Relaxed structures: PtS2 on SnS

In the stack, the two sheets are strained by up to about 3% to share a cell.

The stack (Pt11S36Sn14), relaxed in r2SCAN+rVV10:
61
Lattice="9.4435 0 0 0.8265 12.6638 0 0 0 22.6258" pbc="T T F"
Sn 2.935 0.804 7.02
Sn 8.458 2.611 7.01
Sn 4.525 4.415 6.992
Sn 0.588 6.234 7.003
Sn 6.097 8.041 7.013
Sn 2.168 9.853 7.014
Sn 7.681 11.667 7.014
S 8.499 9.148 7.34
S 9.263 0.1 7.424
S 5.338 1.908 7.414
S 1.41 3.728 7.424
S 6.916 5.534 7.42
S 2.99 7.338 7.357
S 4.569 10.961 7.404
S 4.195 4.602 9.537
S 2.586 1.022 9.583
S 8.123 2.803 9.56
S 9.683 6.445 9.557
S 5.745 8.241 9.577
S 1.815 10.029 9.575
S 7.324 11.86 9.578
Sn 3.34 7.11 9.905
Sn 8.821 8.957 9.901
Sn 5.697 1.725 9.964
Sn 1.773 3.531 9.974
Sn 7.293 5.309 9.965
Sn 4.915 10.756 9.966
Sn 1.014 12.556 9.977
S 4.375 0.925 13.124
S 1.013 2.076 13.121
S 7.1 3.239 13.12
S 3.744 4.394 13.12
S 0.386 5.54 13.124
S 6.463 6.703 13.136
S 5.848 10.136 13.145
S 2.48 11.297 13.143
S 8.566 12.45 13.136
S 3.112 7.863 13.169
S 9.22 8.994 13.165
Pt 0.309 0.171 14.38
Pt 6.391 1.322 14.368
Pt 3.033 2.473 14.357
Pt 9.118 3.622 14.359
Pt 5.76 4.775 14.364
Pt 2.401 5.923 14.372
Pt 8.489 7.071 14.377
Pt 5.132 8.23 14.398
Pt 1.775 9.39 14.412
Pt 7.86 10.534 14.383
Pt 4.499 11.68 14.377
S 2.332 0.558 15.604
S 8.404 1.711 15.607
S 5.042 2.861 15.601
S 1.691 4.003 15.601
S 7.778 5.15 15.606
S 4.42 6.3 15.617
S 1.059 7.455 15.622
S 7.153 8.614 15.623
S 3.794 9.776 15.645
S 9.866 10.929 15.639
S 6.515 12.068 15.611
